Relaxed structures: Al0.25Ga0.75As/Al0.3125Ga0.6875As on GaAs(110)

Each layer is strained to the substrate's lattice, and an alloy is one quasirandom cell.

A superlattice of the two layers (Al18As64Ga46), relaxed in r2SCAN:
128
Lattice="7.9917 0 0 0 11.302 0 0 0 32.0007" pbc="T T T"
Al 0.001 0 1
As 1.998 4.238 1.001
As 5.994 4.236 1.001
Ga 3.997 5.653 0.997
Ga 7.99 5.652 0.997
As 1.997 9.888 1
As 5.996 9.888 0.999
Ga 3.996 11.299 0.998
As 0 1.413 2.999
As 3.996 1.413 3
Al 1.997 2.823 3.001
Al 5.995 2.823 3.001
As 0.001 7.064 3
As 3.994 7.062 3.001
Al 2 8.476 2.999
Ga 5.992 8.473 3
Ga 0 0.001 5.003
Ga 3.996 -0.001 5.002
As 1.999 4.239 4.998
As 5.993 4.238 4.999
Ga 3.997 5.652 5.003
Ga 7.99 5.652 5.003
As 1.998 9.887 4.999
As 5.994 9.887 5.001
As 3.997 1.415 7
As 7.99 1.414 7.002
Ga 1.998 2.829 6.998
Ga 5.994 2.83 6.998
As 0 7.067 7
As 3.996 7.065 6.999
Ga 1.999 8.477 7
Ga 5.992 8.475 7
Al 0.001 0 9
As 1.998 4.238 9.001
As 5.994 4.236 9
Ga 3.997 5.653 8.997
Ga 7.99 5.652 8.997
As 1.997 9.888 9
As 5.996 9.888 8.999
Ga 3.996 11.299 8.998
As 0 1.413 10.999
As 3.996 1.413 11
Al 1.997 2.823 11.001
Al 5.995 2.823 11.001
As 0.001 7.064 11
As 3.994 7.062 11.001
Al 2 8.476 10.998
Ga 5.992 8.473 10.999
Ga 0 0.001 13.002
Ga 3.996 -0.001 13.001
As 1.999 4.239 12.998
As 5.993 4.238 12.999
Ga 3.997 5.652 13.003
Ga 7.99 5.652 13.002
As 1.998 9.887 12.999
As 5.994 9.887 13.001
As 3.997 1.415 15
As 7.99 1.414 15.001
Ga 1.998 2.829 14.998
Ga 5.994 2.83 14.998
As 0 7.067 14.999
As 3.996 7.065 14.998
Ga 1.999 8.477 15
Ga 5.992 8.475 15
Al 7.991 0 16.998
As 1.999 4.239 16.998
As 5.993 4.238 16.999
Ga 3.997 5.651 17.002
Ga 7.99 5.651 17.002
As 1.998 9.89 17.001
As 5.995 9.888 17.001
Al 3.997 11.298 16.997
As 0 1.411 19
As 3.996 1.412 18.998
Ga 1.998 2.831 19.001
Ga 5.994 2.829 19.002
As 0.001 7.064 19.001
As 3.995 7.063 19
Al 2 8.475 18.999
Ga 5.992 8.471 19
Al 0 0.004 21.003
Ga 3.998 0 21.001
As 1.998 4.241 21.002
As 5.993 4.24 21.001
Ga 3.997 5.651 20.998
Ga 7.99 5.651 20.998
As 1.996 9.889 20.998
As 5.996 9.888 20.999
As 0 1.414 23.001
As 3.995 1.414 23.002
Al 1.997 2.828 22.998
Ga 5.993 2.828 22.999
As -0.001 7.061 22.999
As 3.996 7.06 23
Ga 1.999 8.474 22.999
Ga 5.992 8.474 23
Al 7.991 0 24.998
As 1.999 4.239 24.999
As 5.993 4.238 25
Ga 3.997 5.651 25.002
Ga 7.99 5.651 25.003
As 1.998 9.89 25.001
As 5.995 9.888 25.002
Al 3.997 11.298 24.998
As 0 1.411 27
As 3.996 1.412 26.998
Ga 1.998 2.831 27.002
Ga 5.994 2.829 27.002
As 0.001 7.064 27.002
As 3.995 7.063 27
Al 2 8.475 26.999
Ga 5.992 8.471 27.001
Al 0 0.004 29.003
Ga 3.998 0 29.002
As 1.998 4.241 29.002
As 5.993 4.24 29.002
Ga 3.997 5.651 28.998
Ga 7.99 5.651 28.999
As 1.996 9.889 28.999
As 5.996 9.888 28.999
As 0 1.414 31.002
As 3.995 1.414 31.002
Al 1.997 2.828 30.999
Ga 5.993 2.828 31
As -0.001 7.061 31
As 3.996 7.06 31.001
Ga 1.999 8.474 31
Ga 5.992 8.474 31.001
